Relaxed structures from a DFT study of these cases:
- MoOCl4 adsorbed on amorphous SiO2 with 4.1 Si-CH3 per nm²
- the reaction MoOCl4 → MoOCl4* (with its Mo=O added across a bond of the surface's Si, which opens) on amorphous SiO2 with 4.1 Si-CH3 per nm²
- the reaction MoOCl4 → MoOCl3* + Cl* (opening one of the surface's Si-O bonds) on amorphous SiO2 with 4.1 Si-CH3 per nm²

They can include metastable forms and reference structures, such as a clean host or a free molecule. Learned potentials proposed many of the starting structures, and made any amorphous part.

A slab (C6Cl4H24MoO55Si29), relaxed in r2SCAN+rVV10 with the first 34 atoms held:
119
Lattice="12.0481 0 0 -0.1842 12.0409 0 0 0 30" pbc="T T F"
H 6.495 8.504 6
H 1.397 2.37 6.221
H 5.891 4.253 6.189
H 11.44 11.547 6.236
O 0.269 11.59 6.618
O 0.771 2.226 6.933
O 8.161 3.645 7.092
H 10.634 4.226 7.212
Si 6.606 3.958 7.436
Si 6.571 8.685 7.449
Si 0.771 0.764 7.654
O 7.192 10.182 7.744
H 2.94 4.14 7.884
Si 9.444 3.98 8.027
O 5.941 2.668 8.148
O 7.549 7.546 8.092
O 5.076 8.57 8.086
O 2.237 0.405 8.21
O 6.488 5.182 8.481
O 9.145 0.083 8.704
O 11.695 0.874 8.784
O 9.067 5.368 8.81
O 3.884 10.753 8.875
O 9.703 2.679 8.951
Si 7.654 6.183 8.968
Si 7.948 10.878 9
Si 3.326 0.06 9.346
Si 10.2 1.178 9.301
Si 4.285 9.267 9.312
O 8.806 9.659 9.647
O 2.968 8.441 9.835
O 6.863 11.426 10.101
O 5.329 9.28 10.562
O 2.308 11.819 10.685
Si 2.994 4.306 9.338
O 2.96 5.898 9.502
O 4.467 1.168 9.661
Si 5.357 2.52 9.669
O 4.369 3.751 9.985
O 1.781 3.613 10.167
O 7.318 6.459 10.521
Si 2.83 7.038 10.61
O 6.513 2.621 10.822
O 10.349 1.094 10.902
Si 9.226 9.481 11.202
O 1.406 6.837 11.372
O 10.707 10.042 11.433
O 11.717 3.284 11.596
O 4.135 7.034 11.591
Si 1.288 3.346 11.689
O 9.04 7.969 11.709
Si 7.114 11.454 11.708
O 9.029 3.146 11.816
Si 10.452 2.339 11.938
Si 4.976 8.4 11.915
O 7.948 0.835 12.047
Si 7.59 2.4 12.019
Si 7.695 7.09 11.955
Si 2.033 0.326 12.13
O 8.206 10.349 12.093
O 1.978 1.96 12.218
O 0.347 11.859 12.356
O 6.419 7.965 12.511
O 1.681 4.609 12.668
Si 11.469 10.607 12.739
O 5.892 11.232 12.742
Si 1.179 6.161 12.844
O 3.967 9.262 12.842
O 8.041 5.982 13.055
O 0.355 9.361 13.173
O 2.811 11.684 13.247
O 10.742 1.778 13.414
O 7.093 2.7 13.538
O 11.756 6.156 13.545
O 1.967 7.223 13.813
Si 3.392 10.321 13.929
O 10.427 11.189 13.854
H 8.855 3.543 14.29
H 10.388 4.322 14.349
Si 1.174 8.571 14.326
Cl 4.25 3.216 14.357
Si 6.016 11.182 14.4
Si 10.342 0.645 14.503
Si 8.542 5.914 14.616
H 7.153 9.074 14.631
H 8.34 10.36 14.723
O 8.781 0.947 14.85
C 9.408 4.297 14.826
O 6.238 0.658 14.94
Si 7.382 1.794 14.902
O 9.694 7.061 14.908
O 2.271 9.612 14.865
O 4.586 10.651 14.94
Si 11.275 6.714 15.046
C 7.336 10.074 15.023
O 1.319 3.143 15.205
H 6.225 5.635 15.396
O 0.059 8.089 15.386
H 6.78 7.287 15.619
C 7.081 6.241 15.701
H 0.356 0.573 15.822
H 9.534 3.999 15.864
C 11.352 0.779 16.031
Mo 2.74 3.181 16.052
H 7.283 10.033 16.114
H 6.922 3.792 16.309
H 11.66 4.541 16.252
Cl 3.322 5.38 16.39
Cl 3.316 1.029 16.465
H 11.281 1.773 16.478
C 7.195 2.753 16.468
C 11.671 5.604 16.472
H 11.015 0.048 16.769
H 7.293 6.043 16.754
H 0.607 5.868 16.858
H 6.4 2.278 17.047
H 8.104 2.726 17.069
H 10.951 5.79 17.274
Cl 1.946 3.262 18.217

A slab (C6Cl4H24MoO55Si29), relaxed in r2SCAN+rVV10 with the first 34 atoms held:
119
Lattice="12.0481 0 0 -0.1842 12.0409 0 0 0 30" pbc="T T F"
H 6.495 8.504 6
H 1.397 2.37 6.221
H 5.891 4.253 6.189
H 11.44 11.547 6.236
O 0.269 11.59 6.618
O 0.771 2.226 6.933
O 8.161 3.645 7.092
H 10.634 4.226 7.212
Si 6.606 3.958 7.436
Si 6.571 8.685 7.449
Si 0.771 0.764 7.654
O 7.192 10.182 7.744
H 2.94 4.14 7.884
Si 9.444 3.98 8.027
O 5.941 2.668 8.148
O 7.549 7.546 8.092
O 5.076 8.57 8.086
O 2.237 0.405 8.21
O 6.488 5.182 8.481
O 9.145 0.083 8.704
O 11.695 0.874 8.784
O 9.067 5.368 8.81
O 3.884 10.753 8.875
O 9.703 2.679 8.951
Si 7.654 6.183 8.968
Si 7.948 10.878 9
Si 3.326 0.06 9.346
Si 10.2 1.178 9.301
Si 4.285 9.267 9.312
O 8.806 9.659 9.647
O 2.968 8.441 9.835
O 6.863 11.426 10.101
O 5.329 9.28 10.562
O 2.308 11.819 10.685
Si 2.996 4.307 9.334
O 2.989 5.901 9.479
O 4.468 1.165 9.659
Si 5.354 2.518 9.666
O 4.364 3.744 9.986
O 1.774 3.633 10.166
O 7.331 6.454 10.528
Si 2.85 7.031 10.595
O 6.509 2.62 10.816
O 10.332 1.086 10.901
Si 9.224 9.485 11.204
O 1.422 6.819 11.339
O 10.703 10.048 11.443
O 11.705 3.274 11.579
O 4.148 7.029 11.582
Si 1.275 3.343 11.681
O 9.044 7.974 11.715
Si 7.105 11.454 11.711
O 9.012 3.143 11.817
Si 10.436 2.336 11.93
Si 4.982 8.398 11.916
Si 7.569 2.406 12.026
Si 7.706 7.088 11.964
Si 2.025 0.32 12.13
O 7.923 0.838 12.068
O 8.203 10.355 12.093
O 1.971 1.956 12.203
O 0.338 11.859 12.36
O 6.425 7.96 12.513
O 1.653 4.597 12.677
O 5.883 11.219 12.742
Si 1.171 6.16 12.807
O 3.967 9.251 12.845
Si 11.456 10.612 12.755
O 8.068 5.992 13.073
O 0.333 9.365 13.202
O 2.795 11.668 13.248
O 10.729 1.777 13.404
O 11.721 6.208 13.44
O 7.052 2.72 13.537
O 1.954 7.205 13.799
Si 3.383 10.308 13.93
O 10.411 11.201 13.867
H 10.393 4.316 14.174
H 8.917 3.446 14.295
Si 1.164 8.552 14.33
Si 5.999 11.185 14.403
Si 10.325 0.661 14.508
Si 8.569 5.844 14.628
H 7.111 9.07 14.712
H 8.32 10.342 14.709
C 9.474 4.242 14.755
O 6.213 0.667 14.929
O 8.766 0.976 14.867
Si 7.35 1.807 14.894
O 2.27 9.586 14.867
O 4.57 10.653 14.942
Si 11.327 6.647 15.004
O 9.734 6.955 15.004
C 7.319 10.087 15.045
Cl 3.189 2.664 15.08
H 6.278 5.472 15.414
O 0.064 8.039 15.392
H 6.766 7.147 15.639
H 0.387 0.733 15.723
C 7.106 6.113 15.72
H 9.737 3.965 15.774
H -0.047 4.384 15.821
C 11.382 0.838 16
H 7.292 10.103 16.137
C -0.082 5.398 16.215
C 7.101 2.761 16.448
H 6.168 3.324 16.379
H 11.253 1.813 16.472
H 0.935 5.691 16.485
H 11.158 0.067 16.74
H 7.885 3.463 16.714
H 7.324 5.917 16.772
Cl 3.755 4.972 17.124
H 11.377 5.387 17.135
H 6.997 2.038 17.26
Cl 3.553 0.513 17.355
Mo 3.156 2.757 17.353
O 1.557 2.855 17.759
Cl 4.295 2.836 19.343

A slab (C6Cl4H24MoO55Si29), relaxed in r2SCAN+rVV10 with the first 34 atoms held:
119
Lattice="12.0481 0 0 -0.1842 12.0409 0 0 0 30" pbc="T T F"
H 6.495 8.504 6
H 1.397 2.37 6.221
H 5.891 4.253 6.189
H 11.44 11.547 6.236
O 0.269 11.59 6.618
O 0.771 2.226 6.933
O 8.161 3.645 7.092
H 10.634 4.226 7.212
Si 6.606 3.958 7.436
Si 6.571 8.685 7.449
Si 0.771 0.764 7.654
O 7.192 10.182 7.744
H 2.94 4.14 7.884
Si 9.444 3.98 8.027
O 5.941 2.668 8.148
O 7.549 7.546 8.092
O 5.076 8.57 8.086
O 2.237 0.405 8.21
O 6.488 5.182 8.481
O 9.145 0.083 8.704
O 11.695 0.874 8.784
O 9.067 5.368 8.81
O 3.884 10.753 8.875
O 9.703 2.679 8.951
Si 7.654 6.183 8.968
Si 7.948 10.878 9
Si 3.326 0.06 9.346
Si 10.2 1.178 9.301
Si 4.285 9.267 9.312
O 8.806 9.659 9.647
O 2.968 8.441 9.835
O 6.863 11.426 10.101
O 5.329 9.28 10.562
O 2.308 11.819 10.685
Si 2.992 4.308 9.338
O 2.964 5.9 9.501
O 4.468 1.167 9.661
Si 5.356 2.521 9.669
O 4.366 3.749 9.985
O 1.776 3.621 10.166
O 7.317 6.463 10.52
Si 2.834 7.039 10.61
O 6.509 2.625 10.827
O 10.343 1.087 10.901
Si 9.226 9.481 11.202
O 1.409 6.839 11.37
O 10.708 10.039 11.426
O 11.711 3.28 11.592
O 4.137 7.035 11.592
Si 1.281 3.349 11.687
O 9.04 7.969 11.713
Si 7.112 11.453 11.709
O 9.029 3.14 11.812
Si 10.45 2.33 11.937
Si 4.978 8.401 11.918
Si 7.587 2.405 12.024
Si 7.697 7.087 11.956
Si 2.029 0.328 12.128
O 7.933 0.837 12.057
O 8.211 10.354 12.093
O 1.973 1.962 12.211
O 0.342 11.866 12.348
O 6.421 7.962 12.514
O 1.666 4.612 12.67
Si 11.471 10.608 12.73
O 5.894 11.221 12.745
Si 1.174 6.168 12.841
O 3.967 9.261 12.845
O 8.047 5.966 13.042
O 0.371 9.368 13.153
O 2.805 11.684 13.246
O 10.744 1.763 13.409
O 7.103 2.716 13.547
O 11.745 6.179 13.528
O 1.96 7.222 13.821
Si 3.389 10.323 13.929
O 10.428 11.179 13.851
H 10.448 4.336 14.227
Cl 4.196 3.138 14.285
H 8.951 3.484 14.265
Si 1.169 8.578 14.32
Si 6.015 11.18 14.405
Si 10.344 0.635 14.502
Si 8.562 5.858 14.595
H 7.116 9.056 14.715
H 8.329 10.324 14.708
C 9.497 4.271 14.756
O 6.239 0.662 14.932
O 8.784 0.947 14.853
Si 7.385 1.795 14.901
O 9.677 7.035 14.918
O 2.268 9.613 14.866
O 4.58 10.657 14.941
Si 11.268 6.725 15.036
C 7.328 10.074 15.046
O 1.287 3.116 15.181
H 6.327 5.327 15.425
O 0.034 8.113 15.367
H 6.638 7.055 15.524
C 7.085 6.071 15.682
H 0.356 0.554 15.826
H 9.7 3.983 15.785
C 11.351 0.759 16.032
Mo 2.72 3.145 16.011
H 7.303 10.09 16.139
H 11.698 4.561 16.249
Cl 3.357 5.329 16.329
Cl 3.288 0.999 16.454
H 11.276 1.747 16.491
C 7.18 2.715 16.484
H 6.178 3.145 16.531
C 11.711 5.626 16.456
H 7.896 3.505 16.683
H 7.317 5.975 16.744
H 11.011 0.018 16.76
H 0.66 5.896 16.805
H 7.253 1.973 17.283
H 11.02 5.822 17.28
Cl 1.936 3.262 18.181

A slab (C6Cl4H24MoO55Si29), relaxed in r2SCAN+rVV10 with the first 34 atoms held:
119
Lattice="12.0481 0 0 -0.1842 12.0409 0 0 0 30" pbc="T T F"
H 6.495 8.504 6
H 1.397 2.37 6.221
H 5.891 4.253 6.189
H 11.44 11.547 6.236
O 0.269 11.59 6.618
O 0.771 2.226 6.933
O 8.161 3.645 7.092
H 10.634 4.226 7.212
Si 6.606 3.958 7.436
Si 6.571 8.685 7.449
Si 0.771 0.764 7.654
O 7.192 10.182 7.744
H 2.94 4.14 7.884
Si 9.444 3.98 8.027
O 5.941 2.668 8.148
O 7.549 7.546 8.092
O 5.076 8.57 8.086
O 2.237 0.405 8.21
O 6.488 5.182 8.481
O 9.145 0.083 8.704
O 11.695 0.874 8.784
O 9.067 5.368 8.81
O 3.884 10.753 8.875
O 9.703 2.679 8.951
Si 7.654 6.183 8.968
Si 7.948 10.878 9
Si 3.326 0.06 9.346
Si 10.2 1.178 9.301
Si 4.285 9.267 9.312
O 8.806 9.659 9.647
O 2.968 8.441 9.835
O 6.863 11.426 10.101
O 5.329 9.28 10.562
O 2.308 11.819 10.685
Si 2.99 4.309 9.334
O 2.999 5.903 9.481
O 4.473 1.162 9.662
Si 5.355 2.52 9.667
O 4.35 3.735 9.989
O 1.755 3.652 10.161
O 7.332 6.46 10.528
Si 2.854 7.033 10.596
O 6.518 2.651 10.807
O 10.336 1.078 10.904
Si 9.226 9.489 11.202
O 1.425 6.824 11.338
O 10.714 10.04 11.415
O 11.712 3.247 11.619
O 4.147 7.035 11.59
Si 1.281 3.344 11.682
O 9.041 7.981 11.724
Si 7.105 11.461 11.71
O 9.035 3.132 11.841
Si 4.982 8.405 11.92
O 7.91 0.854 12.043
Si 10.447 2.303 11.963
Si 7.574 2.422 12.019
Si 7.701 7.094 11.966
Si 2.03 0.328 12.125
O 8.215 10.371 12.092
O 2.002 1.963 12.177
O 0.339 11.875 12.351
O 6.424 7.969 12.516
O 1.652 4.602 12.675
Si 11.476 10.604 12.72
O 5.888 11.228 12.749
Si 1.172 6.165 12.804
O 3.972 9.26 12.852
O 8.046 5.992 13.075
O 0.382 9.368 13.141
O 2.795 11.676 13.244
O 10.741 1.726 13.439
O 11.72 6.222 13.43
O 7.052 2.747 13.528
O 1.956 7.201 13.806
O 10.42 11.149 13.84
Si 3.382 10.32 13.932
H 10.405 4.342 14.114
H 8.956 3.434 14.316
Si 1.173 8.565 14.304
Si 5.979 11.225 14.412
Si 10.27 0.586 14.499
Si 8.574 5.843 14.62
O 8.694 0.904 14.749
Cl 4.182 4.028 14.687
C 9.51 4.256 14.733
H 8.287 10.314 14.692
H 7.023 9.1 14.785
O 6.153 0.719 14.913
Si 7.337 1.811 14.87
O 2.268 9.594 14.864
Si 11.317 6.688 14.981
O 9.724 6.976 14.976
O 4.555 10.68 14.951
C 7.288 10.12 15.071
Cl 1.669 2.249 15.221
O 0.042 8.089 15.351
H 6.287 5.52 15.477
H 9.819 4.009 15.746
H 6.856 7.167 15.736
C 7.153 6.116 15.767
H -0.028 4.455 15.853
H 0.052 0.244 16.135
C 11.083 0.634 16.148
C 11.96 5.475 16.227
H 7.297 10.175 16.162
C 7.28 2.723 16.468
H 6.535 3.516 16.466
H 0.915 5.8 16.516
H 11.101 1.639 16.575
Mo 3.237 3.17 16.585
H 8.232 3.155 16.764
H 7.412 5.877 16.8
H 10.312 12.039 16.817
O 4.249 1.93 16.984
H 11.357 5.468 17.137
H 6.987 1.997 17.229
Cl 4.072 5.009 17.671
Cl 1.664 3.067 18.261

A slab (C6Cl4H24MoO55Si29), relaxed in r2SCAN+rVV10 with the first 34 atoms held:
119
Lattice="12.0481 0 0 -0.1842 12.0409 0 0 0 30" pbc="T T F"
H 6.495 8.504 6
H 1.397 2.37 6.221
H 5.891 4.253 6.189
H 11.44 11.547 6.236
O 0.269 11.59 6.618
O 0.771 2.226 6.933
O 8.161 3.645 7.092
H 10.634 4.226 7.212
Si 6.606 3.958 7.436
Si 6.571 8.685 7.449
Si 0.771 0.764 7.654
O 7.192 10.182 7.744
H 2.94 4.14 7.884
Si 9.444 3.98 8.027
O 5.941 2.668 8.148
O 7.549 7.546 8.092
O 5.076 8.57 8.086
O 2.237 0.405 8.21
O 6.488 5.182 8.481
O 9.145 0.083 8.704
O 11.695 0.874 8.784
O 9.067 5.368 8.81
O 3.884 10.753 8.875
O 9.703 2.679 8.951
Si 7.654 6.183 8.968
Si 7.948 10.878 9
Si 3.326 0.06 9.346
Si 10.2 1.178 9.301
Si 4.285 9.267 9.312
O 8.806 9.659 9.647
O 2.968 8.441 9.835
O 6.863 11.426 10.101
O 5.329 9.28 10.562
O 2.308 11.819 10.685
Si 2.995 4.307 9.334
O 2.989 5.9 9.479
O 4.468 1.164 9.659
Si 5.354 2.518 9.666
O 4.363 3.744 9.986
O 1.774 3.633 10.166
O 7.331 6.455 10.528
Si 2.85 7.031 10.595
O 6.509 2.62 10.816
O 10.332 1.087 10.901
Si 9.224 9.485 11.204
O 1.422 6.819 11.338
O 10.703 10.049 11.442
O 11.704 3.273 11.579
O 4.148 7.028 11.581
Si 1.275 3.343 11.682
O 9.044 7.974 11.714
Si 7.105 11.454 11.71
O 9.012 3.143 11.818
Si 10.436 2.336 11.931
Si 4.981 8.397 11.915
Si 7.569 2.405 12.026
Si 7.706 7.088 11.964
Si 2.026 0.32 12.13
O 7.923 0.838 12.068
O 8.204 10.355 12.093
O 1.972 1.956 12.204
O 0.34 11.858 12.361
O 6.424 7.96 12.512
O 1.652 4.597 12.676
O 5.883 11.218 12.741
Si 1.17 6.16 12.806
O 3.965 9.25 12.843
Si 11.456 10.612 12.754
O 8.067 5.993 13.073
O 0.332 9.363 13.201
O 2.797 11.669 13.249
O 10.729 1.777 13.405
O 11.719 6.21 13.438
O 7.05 2.718 13.538
O 1.954 7.205 13.798
Si 3.383 10.307 13.929
O 10.411 11.201 13.866
H 10.386 4.313 14.172
H 8.907 3.449 14.301
Si 1.164 8.552 14.329
Si 6 11.182 14.402
Si 10.324 0.661 14.508
Si 8.568 5.847 14.629
H 7.125 9.07 14.691
H 8.324 10.351 14.722
C 9.469 4.244 14.758
O 6.213 0.663 14.928
O 8.764 0.976 14.866
Si 7.348 1.805 14.894
O 2.269 9.586 14.865
O 4.572 10.647 14.941
Cl 3.303 2.752 15.046
Si 11.326 6.648 15.002
O 9.734 6.957 15.003
C 7.321 10.084 15.042
H 6.276 5.478 15.418
O 0.064 8.039 15.392
H 6.765 7.153 15.639
H 0.382 0.721 15.735
C 7.106 6.119 15.721
H 9.736 3.968 15.776
H -0.047 4.384 15.812
C 11.376 0.836 16.003
H 7.281 10.082 16.135
C -0.083 5.397 16.21
H 6.189 3.354 16.369
H 11.25 1.815 16.47
C 7.101 2.758 16.45
H 0.934 5.69 16.481
H 11.14 0.071 16.745
H 7.904 3.43 16.736
H 7.326 5.926 16.773
H 11.377 5.381 17.13
Cl 3.77 5.014 17.168
Cl 3.575 0.551 17.289
H 6.958 2.032 17.255
Mo 3.172 2.793 17.318
O 1.556 2.875 17.656
Cl 4.221 2.828 19.359

A slab (C6Cl4H24MoO55Si29), relaxed in r2SCAN+rVV10 with the first 34 atoms held:
119
Lattice="12.0481 0 0 -0.1842 12.0409 0 0 0 30" pbc="T T F"
H 6.495 8.504 6
H 1.397 2.37 6.221
H 5.891 4.253 6.189
H 11.44 11.547 6.236
O 0.269 11.59 6.618
O 0.771 2.226 6.933
O 8.161 3.645 7.092
H 10.634 4.226 7.212
Si 6.606 3.958 7.436
Si 6.571 8.685 7.449
Si 0.771 0.764 7.654
O 7.192 10.182 7.744
H 2.94 4.14 7.884
Si 9.444 3.98 8.027
O 5.941 2.668 8.148
O 7.549 7.546 8.092
O 5.076 8.57 8.086
O 2.237 0.405 8.21
O 6.488 5.182 8.481
O 9.145 0.083 8.704
O 11.695 0.874 8.784
O 9.067 5.368 8.81
O 3.884 10.753 8.875
O 9.703 2.679 8.951
Si 7.654 6.183 8.968
Si 7.948 10.878 9
Si 3.326 0.06 9.346
Si 10.2 1.178 9.301
Si 4.285 9.267 9.312
O 8.806 9.659 9.647
O 2.968 8.441 9.835
O 6.863 11.426 10.101
O 5.329 9.28 10.562
O 2.308 11.819 10.685
Si 2.996 4.306 9.335
O 2.996 5.901 9.477
O 4.47 1.164 9.66
Si 5.356 2.518 9.665
O 4.364 3.742 9.986
O 1.777 3.636 10.175
O 7.331 6.457 10.527
Si 2.854 7.03 10.593
O 6.518 2.629 10.806
O 10.339 1.086 10.901
Si 9.224 9.487 11.203
O 1.426 6.809 11.337
O 10.706 10.045 11.436
O 11.715 3.269 11.597
O 4.149 7.031 11.584
Si 1.286 3.34 11.693
O 9.045 7.977 11.716
Si 7.105 11.459 11.711
O 9.025 3.141 11.82
Si 10.445 2.329 11.938
Si 4.984 8.4 11.918
Si 7.575 2.413 12.018
Si 7.707 7.09 11.963
Si 2.027 0.318 12.131
O 7.924 0.845 12.057
O 8.205 10.36 12.092
O 1.98 1.953 12.212
O 0.341 11.855 12.361
O 6.426 7.961 12.514
O 1.668 4.593 12.689
Si 11.458 10.607 12.749
O 5.885 11.229 12.745
Si 1.185 6.156 12.809
O 3.976 9.253 12.852
O 8.069 5.991 13.068
O 0.333 9.358 13.2
O 2.797 11.666 13.248
O 10.735 1.761 13.412
O 11.735 6.201 13.446
O 7.049 2.736 13.524
O 1.965 7.209 13.793
Si 3.387 10.311 13.934
O 10.407 11.186 13.858
H 10.412 4.32 14.139
H 8.934 3.452 14.276
Si 1.172 8.552 14.326
Si 5.99 11.209 14.408
Si 10.297 0.641 14.5
Si 8.586 5.845 14.617
C 9.499 4.245 14.731
H 7.088 9.093 14.728
H 8.31 10.352 14.702
O 8.732 0.96 14.819
O 6.184 0.696 14.922
Si 7.337 1.82 14.88
O 2.271 9.587 14.866
Si 11.329 6.652 14.999
O 9.74 6.968 14.986
O 4.566 10.667 14.95
C 7.311 10.111 15.052
H 6.322 5.442 15.433
O 0.077 8.033 15.393
Cl 2.454 2.38 15.564
H 6.774 7.13 15.631
H 9.772 3.961 15.744
C 7.136 6.104 15.724
H 0.036 4.414 15.791
H 0.278 0.616 15.875
C 11.264 0.795 16.051
Cl 3.647 5.235 16.056
H 7.297 10.132 16.145
C 11.931 5.399 16.233
C 7.146 2.773 16.439
H 6.211 3.334 16.409
H 11.155 1.794 16.477
H 0.833 5.773 16.619
H 7.947 3.463 16.68
H 10.92 0.072 16.793
H 7.369 5.926 16.776
H 11.256 5.293 17.085
H 7.06 2.046 17.251
Mo 2.891 3.586 17.455
O 4.252 2.856 18.039
Cl 1.165 2.475 18.463
Cl 2.532 5.262 18.985

A slab (C6H24O54Si29), relaxed in r2SCAN+rVV10 with the first 34 atoms held:
113
Lattice="12.0481 0 0 -0.1842 12.0409 0 0 0 30" pbc="T T F"
H 6.495 8.504 6
H 1.397 2.37 6.221
H 5.891 4.253 6.189
H 11.44 11.547 6.236
O 0.269 11.59 6.618
O 0.771 2.226 6.933
O 8.161 3.645 7.092
H 10.634 4.226 7.212
Si 6.606 3.958 7.436
Si 6.571 8.685 7.449
Si 0.771 0.764 7.654
O 7.192 10.182 7.744
H 2.94 4.14 7.884
Si 9.444 3.98 8.027
O 5.941 2.668 8.148
O 7.549 7.546 8.092
O 5.076 8.57 8.086
O 2.237 0.405 8.21
O 6.488 5.182 8.481
O 9.145 0.083 8.704
O 11.695 0.874 8.784
O 9.067 5.368 8.81
O 3.884 10.753 8.875
O 9.703 2.679 8.951
Si 7.654 6.183 8.968
Si 7.948 10.878 9
Si 3.326 0.06 9.346
Si 10.2 1.178 9.301
Si 4.285 9.267 9.312
O 8.806 9.659 9.647
O 2.968 8.441 9.835
O 6.863 11.426 10.101
O 5.329 9.28 10.562
O 2.308 11.819 10.685
Si 2.996 4.306 9.335
O 2.987 5.9 9.481
O 4.468 1.165 9.659
Si 5.356 2.519 9.667
O 4.366 3.746 9.985
O 1.779 3.629 10.172
O 7.33 6.455 10.527
Si 2.849 7.031 10.596
O 6.512 2.623 10.815
O 10.333 1.086 10.901
Si 9.224 9.486 11.203
O 1.422 6.818 11.342
O 10.704 10.048 11.437
O 11.709 3.271 11.583
O 4.148 7.028 11.582
Si 1.28 3.34 11.688
O 9.044 7.974 11.715
Si 7.105 11.454 11.711
O 9.017 3.141 11.82
Si 10.44 2.333 11.933
Si 4.982 8.398 11.916
Si 7.571 2.407 12.026
Si 7.705 7.088 11.963
Si 2.028 0.321 12.131
O 7.922 0.839 12.066
O 8.206 10.356 12.093
O 1.976 1.956 12.215
O 0.339 11.861 12.355
O 6.425 7.96 12.513
O 1.655 4.596 12.683
Si 11.459 10.612 12.747
O 5.885 11.216 12.743
Si 1.17 6.158 12.809
O 3.969 9.248 12.848
O 8.065 5.988 13.069
O 0.341 9.364 13.188
O 2.796 11.664 13.247
O 10.735 1.772 13.406
O 11.72 6.205 13.445
O 7.054 2.723 13.538
O 1.952 7.203 13.802
Si 3.384 10.308 13.931
O 10.416 11.195 13.862
H 10.404 4.316 14.185
H 8.921 3.453 14.287
Si 1.164 8.555 14.323
Si 5.998 11.186 14.405
Si 10.321 0.654 14.503
Si 8.569 5.844 14.623
H 7.109 9.07 14.712
H 8.318 10.341 14.703
O 8.761 0.97 14.849
C 9.478 4.244 14.755
O 6.211 0.668 14.926
Si 7.349 1.806 14.893
O 2.27 9.584 14.865
O 4.569 10.654 14.945
Si 11.32 6.657 15.001
O 9.727 6.963 14.995
C 7.319 10.087 15.044
O 0.057 8.051 15.383
H 6.313 5.398 15.471
H 6.707 7.11 15.572
C 7.107 6.105 15.719
H 0.356 0.677 15.787
H 9.726 3.961 15.777
H 11.964 4.402 15.879
C 11.346 0.823 16.018
H 7.297 10.102 16.137
C 11.947 5.428 16.239
H 11.228 1.81 16.469
C 7.122 2.741 16.46
H 6.107 3.142 16.491
H 0.92 5.712 16.502
H 7.817 3.551 16.649
H 11.064 0.074 16.762
H 7.353 5.995 16.776
H 11.356 5.46 17.158
H 7.207 2.016 17.274

A slab (C6H24O54Si29), relaxed in r2SCAN+rVV10 with the first 34 atoms held:
113
Lattice="12.0481 0 0 -0.1842 12.0409 0 0 0 30" pbc="T T F"
H 6.495 8.504 6
H 1.397 2.37 6.221
H 5.891 4.253 6.189
H 11.44 11.547 6.236
O 0.269 11.59 6.618
O 0.771 2.226 6.933
O 8.161 3.645 7.092
H 10.634 4.226 7.212
Si 6.606 3.958 7.436
Si 6.571 8.685 7.449
Si 0.771 0.764 7.654
O 7.192 10.182 7.744
H 2.94 4.14 7.884
Si 9.444 3.98 8.027
O 5.941 2.668 8.148
O 7.549 7.546 8.092
O 5.076 8.57 8.086
O 2.237 0.405 8.21
O 6.488 5.182 8.481
O 9.145 0.083 8.704
O 11.695 0.874 8.784
O 9.067 5.368 8.81
O 3.884 10.753 8.875
O 9.703 2.679 8.951
Si 7.654 6.183 8.968
Si 7.948 10.878 9
Si 3.326 0.06 9.346
Si 10.2 1.178 9.301
Si 4.285 9.267 9.312
O 8.806 9.659 9.647
O 2.968 8.441 9.835
O 6.863 11.426 10.101
O 5.329 9.28 10.562
O 2.308 11.819 10.685
Si 2.996 4.306 9.335
O 2.986 5.9 9.48
O 4.468 1.165 9.659
Si 5.355 2.519 9.666
O 4.366 3.746 9.985
O 1.779 3.629 10.172
O 7.332 6.455 10.527
Si 2.849 7.031 10.595
O 6.512 2.623 10.815
O 10.334 1.086 10.901
Si 9.224 9.486 11.203
O 1.422 6.818 11.341
O 10.704 10.048 11.437
O 11.71 3.271 11.584
O 4.148 7.028 11.582
Si 1.281 3.34 11.688
O 9.044 7.975 11.716
Si 7.105 11.454 11.711
O 9.017 3.141 11.819
Si 10.44 2.333 11.932
Si 4.982 8.397 11.916
Si 7.571 2.407 12.025
Si 7.706 7.088 11.963
Si 2.028 0.321 12.131
O 7.922 0.839 12.066
O 8.205 10.357 12.093
O 1.976 1.955 12.215
O 0.34 11.86 12.356
O 6.425 7.96 12.513
O 1.655 4.596 12.683
Si 11.459 10.612 12.747
O 5.884 11.216 12.743
Si 1.171 6.158 12.809
O 3.97 9.248 12.848
O 8.065 5.99 13.071
O 0.339 9.363 13.189
O 2.796 11.664 13.246
O 10.733 1.771 13.406
O 11.721 6.205 13.445
O 7.055 2.724 13.537
O 1.953 7.203 13.801
Si 3.384 10.308 13.931
O 10.415 11.194 13.862
H 10.404 4.317 14.179
H 8.922 3.451 14.285
Si 1.165 8.554 14.323
Si 5.997 11.187 14.404
Si 10.32 0.653 14.504
Si 8.571 5.843 14.625
H 7.104 9.071 14.717
H 8.317 10.339 14.697
C 9.48 4.243 14.753
O 6.21 0.67 14.924
O 8.76 0.969 14.85
Si 7.349 1.807 14.892
O 2.269 9.584 14.865
O 4.568 10.655 14.945
Si 11.323 6.656 15.002
O 9.73 6.96 14.998
C 7.318 10.089 15.044
O 0.059 8.049 15.384
H 6.301 5.427 15.451
H 6.739 7.125 15.609
C 7.111 6.105 15.724
H 0.355 0.673 15.788
H 9.731 3.96 15.773
H 11.959 4.399 15.88
C 11.346 0.822 16.018
H 7.301 10.108 16.136
C 11.953 5.426 16.237
H 11.23 1.81 16.467
C 7.121 2.744 16.458
H 6.13 3.2 16.463
H 0.93 5.704 16.49
H 7.854 3.513 16.673
H 11.061 0.075 16.763
H 7.35 5.955 16.778
H 11.371 5.465 17.161
H 7.144 2.011 17.268
